Relaxed point defects in La7Pd3 (P63mc)

Each is one defect in a periodic cell, named by the atoms that it adds and removes. Nearby atoms may have rearranged, and its site needn't be the most stable one. Unless it was free, the lattice is the bulk crystal's, which may come from another functional.

P in place of one Pd atom (La42PPd17), relaxed in r2SCAN:
60
Lattice="-10.3548 0 0 5.1774 -8.9676 0 0 0 19.8995" pbc="T T T"
La 0.007 -8.27 0.125
La -1.958 -4.848 0.11
La 1.988 -4.839 0.125
La -5.167 -2.995 0.086
La -8.41 -1.123 1.29
La -5.166 -6.733 1.378
La -1.929 -1.127 1.378
Pd -2.24 -7.305 1.794
Pd 2.25 -7.278 1.782
Pd 0.029 -3.375 1.794
La -7.081 -4.097 3.388
La -3.206 -4.127 3.397
La -5.17 -0.787 3.388
La 0.001 -5.979 3.457
La -3.26 -7.833 4.707
La 3.184 -7.817 4.725
La -0.024 -2.228 4.707
Pd -5.175 -5.584 5.091
Pd -2.929 -1.693 5.091
P -7.392 -1.711 5.305
La -0.079 -8.36 6.646
La 2.023 -4.72 6.646
La -1.949 -4.853 6.686
La -5.074 -3.049 6.77
La -5.205 -6.704 8.044
La -1.974 -1.107 8.044
La -8.458 -1.095 8.085
Pd 2.228 -7.264 8.319
Pd -2.255 -7.288 8.378
Pd 0.007 -3.371 8.378
La 0.013 -5.986 9.912
La -7.205 -4.151 10.022
La -3.142 -4.165 10.029
La -5.185 -0.653 10.022
La -3.235 -7.827 11.385
La 3.221 -7.838 11.361
La -0.017 -2.252 11.385
Pd -5.188 -5.588 11.67
Pd -7.441 -1.683 11.669
Pd -2.932 -1.681 11.67
La -5.183 -2.986 13.247
La -0.002 -8.303 13.373
La -2.028 -4.807 13.384
La 2.012 -4.815 13.373
La -5.184 -6.714 14.677
La -8.402 -1.128 14.679
La -1.955 -1.121 14.677
Pd -2.254 -7.278 14.992
Pd 2.244 -7.274 15.005
Pd -0.001 -3.376 14.992
La -0.004 -5.976 16.601
La -7.189 -4.153 16.712
La -3.182 -4.141 16.7
La -5.175 -0.665 16.712
La -3.228 -7.834 17.964
La 3.236 -7.847 17.988
La -0.007 -2.255 17.964
Pd -5.178 -5.587 18.333
Pd -7.422 -1.693 18.329
Pd -2.928 -1.69 18.333

One La vacancy (La41Pd18, net moment 0.9 μB), relaxed in r2SCAN:
59
Lattice="-10.3548 0 0 5.1774 -8.9676 0 0 0 19.8995" pbc="T T T"
La 0.067 -8.277 0.102
La 2.03 -4.878 0.105
La -2.085 -4.77 0.47
La -8.382 -1.134 1.419
La -5.151 -6.688 1.511
La -1.957 -1.152 1.517
Pd -2.184 -7.392 1.758
Pd 2.308 -7.305 1.753
Pd 0.134 -3.371 1.758
La 0.053 -6.003 3.367
La -7.085 -4.149 3.417
La -5.122 -0.74 3.421
La -3.238 -7.875 4.731
La 0.023 -2.218 4.732
La 3.22 -7.826 4.776
Pd -7.405 -1.697 5.048
Pd -2.878 -1.734 5.05
Pd -5.104 -5.598 5.052
La -2.124 -4.75 6.463
La -5.173 -2.987 6.59
La -0.031 -8.275 6.697
La 1.974 -4.792 6.695
La -5.177 -6.714 8.033
La -8.422 -1.111 8.048
La -1.946 -1.116 8.031
Pd 2.232 -7.259 8.332
Pd -2.288 -7.214 8.272
Pd -0.076 -3.371 8.269
La -0.055 -5.943 9.883
La -7.217 -4.147 10.038
La -3.187 -4.132 10.007
La -5.19 -0.637 10.036
La -3.245 -7.832 11.358
La 3.218 -7.832 11.358
La -0.014 -2.235 11.358
Pd -5.183 -5.572 11.677
Pd -7.442 -1.678 11.659
Pd -2.94 -1.686 11.677
La -5.195 -2.975 13.274
La -0.015 -8.28 13.36
La -2.014 -4.812 13.376
La 1.987 -4.81 13.359
La -5.178 -6.712 14.689
La -8.415 -1.117 14.701
La -1.95 -1.123 14.688
Pd -2.252 -7.254 15.029
Pd 2.262 -7.281 14.99
Pd -0.019 -3.386 15.031
La 0.041 -6 16.611
La -7.183 -4.162 16.677
La -5.162 -0.663 16.678
La -3.139 -4.163 16.804
La 3.292 -7.874 18.024
La -3.19 -7.818 18.048
La 0.001 -2.288 18.05
Pd -7.44 -1.681 18.286
Pd -5.149 -5.577 18.41
Pd -2.918 -1.716 18.415
La -5.238 -2.95 19.876
